Relaxed structures from a DFT study of gaseous Sn(CH2Ph)Cl3; name: (benzyl)trichlorotin

They can include metastable forms and fragments. An ion may have rearranged or come apart. Learned potentials proposed many of the starting structures.

The neutral form of Sn(CH2Ph)Cl3 (7 C, 3 Cl, 7 H and 1 Sn atoms, singlet), relaxed in ωB97X-D3(BJ):
18
pbc="F F F"
Sn 1.148 -1.289 2.167
C -1.352 -0.259 -0.396
C -1.501 -0.207 -1.783
C -0.608 0.536 -2.557
C 0.435 1.227 -1.936
C 0.584 1.174 -0.55
C -0.312 0.436 0.236
C -0.126 0.344 1.727
H -2.051 -0.851 0.203
H -2.32 -0.752 -2.26
H -0.723 0.576 -3.643
H 1.14 1.81 -2.534
H 1.408 1.711 -0.071
H -1.069 0.161 2.261
H 0.351 1.239 2.151
Cl 1.458 -1.616 4.423
Cl 3.232 -0.991 1.246
Cl 0.307 -3.25 1.316

The cation of Sn(CH2Ph)Cl3 (7 C, 3 Cl, 7 H and 1 Sn atoms, charge +1, doublet), relaxed in ωB97X-D3(BJ):
18
pbc="F F F"
Sn 1.178 -1.342 2.096
C -1.364 -0.299 -0.368
C -1.488 -0.261 -1.735
C -0.568 0.496 -2.504
C 0.481 1.222 -1.885
C 0.616 1.193 -0.52
C -0.313 0.44 0.285
C -0.162 0.385 1.714
H -2.059 -0.881 0.241
H -2.289 -0.811 -2.234
H -0.667 0.517 -3.593
H 1.176 1.8 -2.5
H 1.422 1.742 -0.025
H -1.057 0.097 2.283
H 0.408 1.205 2.171
Cl 1.39 -1.482 4.341
Cl 3.133 -0.864 1.047
Cl 0.163 -3.157 1.187

The anion of Sn(CH2Ph)Cl3 (7 C, 3 Cl, 7 H and 1 Sn atoms, charge -1, doublet), relaxed in ωB97X-D3(BJ):
18
pbc="F F F"
Sn -2.009 1.442 1.487
C -0.153 -0.263 -1.38
C 1.013 -0.162 -2.142
C 2.267 -0.228 -1.528
C 2.338 -0.388 -0.141
C 1.172 -0.49 0.619
C -0.096 -0.44 0.014
C -1.343 -0.517 0.832
H -1.131 -0.187 -1.864
H 0.939 -0.024 -3.225
H 3.181 -0.147 -2.124
H 3.312 -0.428 0.357
H 1.234 -0.591 1.707
H -2.19 -0.928 0.265
H -1.201 -1.091 1.758
Cl -3.942 0.753 2.737
Cl -3.077 2.05 -0.717
Cl -0.313 1.64 3.345

The neutral form of Sn(CH2Ph)Cl2 (7 C, 2 Cl, 7 H and 1 Sn atoms, doublet), relaxed in ωB97X-D3(BJ):
17
pbc="F F F"
Sn -0.855 2.089 2.128
C 1.127 -0.565 0.382
C 0.929 -1.84 -0.144
C -0.002 -2.041 -1.166
C -0.732 -0.958 -1.661
C -0.536 0.317 -1.137
C 0.404 0.533 -0.114
C 0.593 1.89 0.468
H 1.846 -0.415 1.192
H 1.502 -2.684 0.25
H -0.161 -3.043 -1.574
H -1.465 -1.109 -2.459
H -1.121 1.16 -1.518
H 1.58 2.048 0.923
H 0.35 2.711 -0.22
Cl -2.949 1.687 1.156
Cl -0.511 0.219 3.495

The cation of Sn(CH2Ph)Cl2 (7 C, 2 Cl, 7 H and 1 Sn atoms, charge +1, singlet), relaxed in ωB97X-D3(BJ):
17
pbc="F F F"
Sn -0.914 1.696 1.965
C 1.136 -0.594 0.354
C 0.954 -1.863 -0.19
C 0.043 -2.053 -1.234
C -0.69 -0.973 -1.736
C -0.512 0.3 -1.199
C 0.415 0.501 -0.159
C 0.583 1.87 0.451
H 1.859 -0.446 1.164
H 1.529 -2.708 0.197
H -0.098 -3.05 -1.659
H -1.399 -1.124 -2.553
H -1.078 1.147 -1.602
H 1.545 2.045 0.95
H 0.312 2.709 -0.203
Cl -3.109 1.924 1.549
Cl -0.578 0.617 3.906

The anion of Sn(CH2Ph)Cl2 (7 C, 2 Cl, 7 H and 1 Sn atoms, charge -1, singlet), relaxed in ωB97X-D3(BJ):
17
pbc="F F F"
Sn 3 -0.565 0.313
C -0.381 1.117 0.144
C -1.336 1.522 -0.788
C -2.017 0.581 -1.569
C -1.717 -0.774 -1.403
C -0.76 -1.178 -0.47
C -0.073 -0.247 0.334
C 0.99 -0.673 1.278
H 0.16 1.862 0.734
H -1.549 2.589 -0.91
H -2.766 0.9 -2.301
H -2.234 -1.528 -2.007
H -0.535 -2.244 -0.352
H 1.069 -0.02 2.159
H 0.865 -1.716 1.607
Cl 4.061 -1.464 2.363
Cl 3.225 1.837 0.868
